Relaxed structures from a DFT study of C on Si's site near the interface of SiO2 on 4H-SiC(1-100)

They can include metastable forms and reference structures, such as a clean host or a free molecule. Learned potentials proposed many of the starting structures, and made any amorphous part.

A periodic cell (C161H8O138Si223, charge +2), relaxed in HSE06:
530
Lattice="12.3112 10.0772 0 -12.3112 10.0772 0 -0.1149 0.7693 25.09" pbc="T T T"
Si -4.685 5.175 0.207
Si 4.535 5.286 0.192
C -4.542 7.078 0.215
C 7.769 7.074 0.2
C -7.7 7.195 0.169
C 4.61 7.198 0.166
H -9.27 10.029 0.19
H 3.034 10.029 0.182
Si -4.683 15.245 0.19
Si 4.531 15.36 0.184
Si 1.484 5.297 0.328
C 1.493 7.186 0.253
Si 1.484 15.372 0.323
C 1.497 17.262 0.251
Si -1.56 5.147 0.369
C -1.565 7.039 0.383
Si -1.559 15.223 0.361
C -1.563 17.115 0.375
Si 3.033 2.788 1.136
C -3.156 4.544 1.146
Si -9.249 7.763 1.141
Si -6.142 7.773 1.066
Si 3.059 7.765 1.137
Si 6.17 7.775 1.055
Si -6.212 12.77 1.149
Si 6.1 12.773 1.148
Si 3.029 12.865 1.125
C -3.157 14.618 1.135
C -6.231 14.656 1.061
C 6.076 14.658 1.068
Si -3.122 2.7 1.239
Si -0.011 2.651 1.171
C -0.006 4.537 1.189
C 3.039 4.681 1.198
Si -3.093 7.759 1.213
Si -0.028 7.761 1.195
Si 9.218 7.759 1.2
C -9.264 9.631 1.213
C -0.075 9.639 1.208
C 3.045 9.632 1.206
C -6.141 9.656 1.177
C -3.117 9.653 1.197
C 6.172 9.658 1.17
C 9.197 9.655 1.192
Si -0.014 12.727 1.167
Si -3.124 12.773 1.235
C -0.007 14.613 1.182
C 3.038 14.757 1.194
Si -0.025 17.838 1.189
C -0.071 19.716 1.209
C 1.534 2.088 2.043
Si -7.715 10.28 2.033
Si 1.5 10.273 2.046
Si 4.594 10.283 2.022
C -7.757 12.179 2.016
C 1.531 12.165 2.036
C 4.552 12.181 2.009
C -1.564 2.082 2.083
Si -10.807 10.272 2.051
Si -4.644 10.267 2.1
Si -1.587 10.263 2.105
Si 7.669 10.271 2.093
Si 10.728 10.266 2.102
C -4.675 12.162 2.076
C -1.566 12.157 2.079
C 7.636 12.165 2.077
Si -6.201 5.219 2.883
Si -3.13 5.213 2.925
Si 6.111 5.217 2.874
C -6.162 7.117 2.867
C 3.052 7.139 2.926
C 6.148 7.117 2.854
Si -3.13 15.288 2.913
Si -0.026 15.277 2.949
C -0.022 17.178 2.948
C 3.055 17.215 2.931
Si -0.027 5.201 2.956
Si 3.045 5.252 2.955
C -3.103 7.107 2.963
C -0.026 7.101 2.955
Si 3.046 15.329 2.954
C -3.102 17.185 2.95
Si -1.567 2.705 3.838
Si 1.515 2.707 3.82
C -4.668 4.594 3.811
C -1.583 4.591 3.826
C 4.586 4.599 3.808
Si -4.648 7.734 3.819
Si -1.564 7.731 3.844
Si 1.511 7.747 3.827
Si 7.662 7.736 3.797
Si -7.708 7.752 3.791
Si 4.601 7.753 3.776
C -10.81 9.634 3.832
C -7.716 9.639 3.816
C 1.497 9.635 3.826
C 4.592 9.641 3.804
C 7.669 9.624 3.849
Si -7.739 12.785 3.801
Si -4.659 12.78 3.829
Si -1.57 12.778 3.834
Si 1.512 12.784 3.815
Si 4.569 12.789 3.797
Si 7.652 12.786 3.831
C -4.667 14.669 3.799
C -1.583 14.666 3.814
C 1.511 14.674 3.847
C 4.585 14.678 3.815
Si -1.56 17.809 3.826
Si 1.514 17.824 3.828
C 1.512 4.596 3.851
C -4.643 9.621 3.856
C -1.576 9.619 3.861
C 10.738 9.62 3.859
Si -0.029 0.185 4.72
C -0.029 2.081 4.716
Si -9.263 10.26 4.703
Si -6.187 10.26 4.71
Si -3.108 10.255 4.735
Si -0.034 10.26 4.722
Si 3.043 10.262 4.691
Si 6.12 10.266 4.694
Si 9.205 10.263 4.724
C -9.266 12.156 4.705
C -6.199 12.154 4.692
C -3.111 12.152 4.716
C -0.031 12.158 4.711
C 3.042 12.158 4.7
C 6.111 12.158 4.691
C 9.201 12.157 4.72
Si -4.656 5.225 5.589
Si -1.577 5.224 5.599
Si 1.501 5.224 5.618
Si 4.582 5.223 5.576
C -7.72 7.122 5.584
C -4.648 7.115 5.598
C -1.569 7.112 5.618
C 1.505 7.118 5.613
C 4.589 7.12 5.568
C 7.659 7.115 5.574
Si -4.658 15.298 5.569
Si -1.576 15.298 5.582
Si 1.502 15.302 5.616
Si 4.584 15.304 5.587
C -1.565 17.19 5.599
C 1.507 17.196 5.617
Si 6.123 7.743 6.442
Si -3.109 17.82 6.443
Si -0.034 2.707 6.482
C -3.11 4.591 6.487
C -0.047 4.593 6.504
C 3.049 4.593 6.495
Si -6.182 7.74 6.477
Si -3.109 7.738 6.494
Si -0.038 7.739 6.505
Si 3.049 7.74 6.475
C -9.269 9.629 6.487
C -6.182 9.627 6.484
C -3.102 9.627 6.507
C -0.038 9.628 6.499
C 3.035 9.628 6.472
C 6.12 9.629 6.467
C 9.211 9.63 6.5
Si -9.27 12.779 6.469
Si -6.19 12.773 6.452
Si -3.106 12.775 6.481
Si -0.042 12.782 6.477
Si 3.034 12.783 6.464
Si 6.116 12.782 6.452
Si 9.207 12.784 6.487
C -6.195 14.663 6.454
C -3.112 14.667 6.462
C -0.051 14.673 6.495
C 3.046 14.673 6.501
C 6.116 14.666 6.471
Si -0.037 17.819 6.491
Si 3.052 17.818 6.49
C -0.032 19.705 6.501
Si 4.573 10.26 7.33
Si 7.657 10.268 7.332
C -7.724 12.151 7.327
C -4.65 12.151 7.348
C 4.58 12.152 7.319
C 7.66 12.152 7.349
C -1.564 2.084 7.398
C 1.494 2.078 7.361
Si -10.806 10.262 7.377
Si -7.723 10.255 7.352
Si -4.643 10.256 7.368
Si -1.567 10.263 7.394
Si 1.495 10.261 7.367
Si 10.753 10.272 7.379
C -1.568 12.166 7.394
C 1.489 12.157 7.355
C 6.125 7.102 8.221
Si -6.2 15.285 8.211
Si -3.109 15.294 8.223
Si 6.118 15.293 8.236
C -3.112 17.194 8.216
Si -3.108 5.219 8.264
Si -0.058 5.217 8.284
Si 3.046 5.217 8.274
C -6.174 7.108 8.251
C -3.108 7.112 8.274
C -0.047 7.111 8.295
C 3.051 7.112 8.269
Si -0.059 15.298 8.27
Si 3.043 15.3 8.283
C -0.054 17.192 8.292
C 3.044 17.195 8.287
Si 7.662 7.747 9.034
Si 1.491 2.697 9.123
C -4.656 4.573 9.103
Si -7.696 7.726 9.146
Si 4.607 7.728 9.115
C -7.713 9.613 9.12
C -4.632 9.631 9.145
C 1.485 9.626 9.149
C 4.571 9.607 9.096
C 7.65 9.613 9.109
Si -7.719 12.775 9.073
Si -4.65 12.775 9.107
Si 1.473 12.777 9.117
Si 4.576 12.78 9.064
Si 7.654 12.765 9.114
C -4.657 14.668 9.068
C 1.473 14.669 9.148
Si -1.607 17.837 9.106
Si -1.555 2.695 9.183
C -1.594 4.585 9.22
C 1.486 4.585 9.151
C 4.606 4.589 9.157
Si -4.643 7.741 9.154
Si -1.59 7.742 9.187
Si 1.502 7.739 9.153
C -10.818 9.634 9.165
C -1.564 9.635 9.177
C 10.767 9.629 9.179
Si -1.569 12.792 9.176
C -1.603 14.696 9.197
C 4.6 14.665 9.17
Si 1.492 17.827 9.163
Si 6.088 10.258 9.943
C -9.258 12.123 9.912
C 3.04 12.123 9.903
C 6.093 12.127 9.938
Si -9.244 10.228 10.002
Si 3.037 10.229 9.988
Si 9.196 10.215 9.967
Si -6.18 10.261 9.99
Si -3.1 10.275 10.047
C 9.194 12.09 10.026
C -6.2 12.151 9.956
C -3.12 12.169 10.021
C -0.012 2.101 10.114
Si -0.037 10.267 10.081
C -0.027 12.177 10.101
Si -0.009 20.365 10.11
Si -4.662 5.215 10.848
Si -4.639 15.289 10.797
Si 1.487 5.233 10.913
C -7.667 7.105 10.934
C -4.641 7.117 10.938
C 1.524 7.122 10.938
C 4.7 7.106 10.908
C 7.809 7.164 10.892
Si 1.445 15.329 10.909
C 1.424 17.225 10.95
Si -1.595 5.242 11.024
Si 4.652 5.212 10.956
C -1.607 7.138 10.995
Si 4.635 15.288 10.98
Si -1.659 15.355 10.988
C -1.86 17.31 10.993
C -3.226 17.886 11.272
Si -9.259 12.778 11.608
Si 3.013 12.786 11.595
C 3.046 4.591 11.732
Si 6.211 7.811 11.749
C 6.046 9.651 11.717
Si 6.059 12.728 11.685
Si -6.23 12.765 11.702
C 3.004 14.675 11.732
C -3.188 4.523 11.783
Si -0.04 7.749 11.819
Si 3.12 7.696 11.761
Si -6.146 7.797 11.836
C 8.995 9.221 11.753
C -9.199 9.571 11.779
C 3.042 9.567 11.773
C -6.159 9.677 11.756
C -3.095 9.695 11.836
Si 9.231 12.719 11.773
Si -3.105 12.769 11.794
C -6.086 14.663 11.835
C -3.206 14.665 11.793
Si 3.078 17.778 11.769
Si -0.155 17.901 11.834
Si 0.016 2.763 11.923
C -0.033 4.646 11.928
Si -3.147 7.813 11.872
C -0.035 9.618 11.88
Si -0.038 12.844 11.905
C 6.209 14.588 11.851
C -0.098 14.761 11.896
C 0.045 19.75 11.925
Si 7.542 10.243 12.558
Si -7.691 10.285 12.642
Si 4.525 10.287 12.619
C 1.594 12.14 12.639
C 7.626 12.117 12.564
C -7.777 12.183 12.583
C -4.701 12.213 12.632
C 4.5 12.168 12.581
C 1.643 2.048 12.672
C -1.553 2.106 12.734
Si -10.657 10.214 12.703
Si 1.54 10.225 12.678
Si -4.659 10.335 12.675
C -1.584 12.169 12.708
O 9.845 9.37 12.847
Si -1.56 10.293 12.787
O -3.609 4.868 13.147
Si 11.085 10.403 13.091
O -3.626 15.181 13.103
O 3.34 6.931 13.212
O 3.248 17.013 13.219
O -0.099 7.079 13.317
O -0.245 17.186 13.301
Si 3.011 5.343 13.433
O 6.495 7.495 13.437
Si 2.944 15.427 13.434
O -5.938 7.495 13.462
O -3.354 7.547 13.497
Si 7.163 14.439 13.509
Si -5.133 14.581 13.501
Si 0.091 5.488 13.625
Si 0.011 15.595 13.593
H -1.658 2.592 13.716
H -1.644 12.554 13.735
O 7.34 12.802 13.819
O 2.151 2.542 13.943
O 2.099 12.61 13.92
O -4.931 12.978 13.851
H -7.665 9.845 14.05
H 4.632 9.794 14.02
Si -8.519 12.871 14.123
Si 3.735 12.873 14.115
O 1.503 15.373 14.146
O 1.59 5.276 14.173
O -10.517 9.637 14.211
O -4.703 9.717 14.182
O 1.74 9.713 14.201
O 7.505 9.807 14.171
O 4.03 4.421 14.307
Si -4.662 8.089 14.331
O 3.947 14.496 14.314
O -1.497 9.845 14.36
Si 7.136 8.344 14.607
O 11.288 10.206 14.68
O -0.874 4.992 14.82
O -0.962 15.14 14.793
O 6.61 15.081 14.84
O -5.638 15.245 14.85
O -8.063 12.186 15.481
O 4.197 12.178 15.469
Si 1.747 9 15.65
O 2.765 7.728 15.739
Si -10.436 8.979 15.685
O 2.893 17.793 15.759
O -4.658 7.803 15.919
O 0.226 8.532 15.936
Si -1.137 9.418 15.887
O 7.572 7.939 16.04
O 0.361 18.603 16.101
Si -0.958 19.544 16.122
Si -0.903 4.569 16.388
O 5.075 6.437 16.384
Si -0.979 14.74 16.363
Si 6.157 15.181 16.387
Si -6.189 15.265 16.371
O -1.166 2.964 16.477
O -7.155 6.372 16.493
O -1.302 13.161 16.458
O -2.347 18.794 16.497
O -2.359 8.663 16.584
O -9.884 10.117 16.703
O 2.286 10.093 16.726
Si 3.961 7.515 16.821
O -0.806 10.689 16.805
Si -8.238 7.495 16.864
Si -8.036 12.902 16.933
Si 4.202 12.913 16.918
O -6.765 13.88 16.948
O 4.624 9.015 17.03
O 5.505 13.832 16.989
O 0.522 4.844 17.139
O -2.11 5.327 17.125
O -7.587 8.986 17.116
O 2.961 13.927 17.1
O 0.45 14.993 17.114
O -2.189 15.525 17.074
O 3.027 3.819 17.168
O -4.79 5.176 17.188
Si -3.798 8.323 17.233
Si 8.598 8.432 17.321
O 11.56 10.563 17.266
O -4.895 15.48 17.261
Si -0.614 12.105 17.475
Si -0.537 2.015 17.635
Si -8.608 10.132 17.715
Si 3.594 10.14 17.69
O 0.938 12.495 17.691
O 1.025 2.366 17.821
Si 1.531 13.996 17.833
Si 1.598 3.88 17.899
O -7.99 11.62 17.918
O 4.193 11.627 17.903
Si -3.459 5.475 18.006
O -4.519 9.6 17.974
O 7.835 9.701 17.998
Si -3.499 15.631 18.012
O 3.285 7.089 18.223
O 3.311 17.17 18.236
O -3.602 7.087 18.296
O -3.543 17.258 18.341
O -1.261 12.228 18.937
O -1.232 2.335 19.042
O -3.455 14.452 19.129
O -3.424 4.366 19.197
O -9.07 9.599 19.17
O 3.211 9.583 19.155
O 1.824 4.324 19.425
O 1.795 14.405 19.367
Si -4.288 10.201 19.502
Si -8.948 8.025 19.565
Si 3.354 8.016 19.559
O -2.718 9.797 19.64
Si 8.04 10.245 19.563
O 9.61 9.823 19.655
O -4.42 11.869 19.765
O 7.902 11.887 19.843
O 4.837 7.791 20.141
O -7.484 7.782 20.179
Si -3.766 13.334 20.307
O -0.597 8.192 20.358
Si 8.562 13.353 20.378
O -0.593 18.288 20.363
O 2.099 7.635 20.466
O -5.297 9.332 20.479
O 7.024 9.329 20.482
Si -1.032 12.261 20.54
O 2.092 17.727 20.456
Si -1.023 2.237 20.644
Si -1.633 9.392 20.763
Si -1.614 19.493 20.781
Si 1.227 4.367 20.925
Si 1.205 14.436 20.872
O 0.187 13.191 21.025
O 0.408 15.847 21.04
O 0.417 5.769 21.069
Si 0.628 7.374 21.077
Si -6.193 8.089 21.091
Si 6.115 8.081 21.081
O -0.786 10.747 21.064
O 11.536 10.772 21.083
O -2.414 12.897 21.081
Si 0.63 17.452 21.071
O -2.421 2.826 21.195
O 0.21 3.133 21.152
O 6.939 6.693 21.247
O -5.366 6.704 21.265
O -4.535 14.275 21.42
O 7.76 14.281 21.467
O 2.433 14.243 21.945
O 2.477 4.177 21.965
O -2.621 8.973 21.962
O 9.694 8.987 21.964
Si -4.518 5.669 22.191
Si -4.511 15.732 22.166
O -3.072 6.43 22.382
O -3.073 16.513 22.352
O 5.482 8.356 22.532
O 0.637 7.916 22.583
O -6.81 8.37 22.55
O 0.64 17.983 22.582
Si -2.929 7.896 23.09
O -9.369 8.978 23.137
O 2.938 8.987 23.14
Si -2.93 17.972 23.078
Si 2.761 4.52 23.517
Si 2.742 14.595 23.496
Si -7.834 8.942 23.633
Si 4.475 8.941 23.628
O -5.009 5.486 23.736
Si 1.409 8.805 23.664
O -11.543 10.306 23.705
O 0.766 10.312 23.706
O -4.993 15.55 23.716
Si 1.414 18.876 23.66
O 4.107 5.429 23.777
O -7.35 10.506 23.766
O 4.975 10.5 23.753
O 4.091 15.503 23.767
O 1.469 5.424 23.924
O -4.299 8.245 23.936
O 8.008 8.241 23.919
O -1.821 10.947 23.913
O -4.666 10.978 23.882
O 7.653 10.983 23.877
O 10.498 10.951 23.914
O 1.458 15.504 23.917
H -1.622 5.498 24.05
H -1.623 15.577 24.04
O -1.655 8.12 24.071
O -1.658 18.192 24.062
Si -0.324 1.04 24.583
O 2.869 3.27 24.584
Si -0.333 11.117 24.581
Si -6.139 11.2 24.573
Si 6.178 11.202 24.567
Si -3.244 11.284 24.62
Si 9.074 11.291 24.618
O 2.857 13.349 24.571
O -0.088 2.655 24.787
O -0.096 12.733 24.782
O -6.349 12.807 24.764
O 5.964 12.808 24.762
O -3.232 12.904 24.828
O 9.085 12.909 24.831
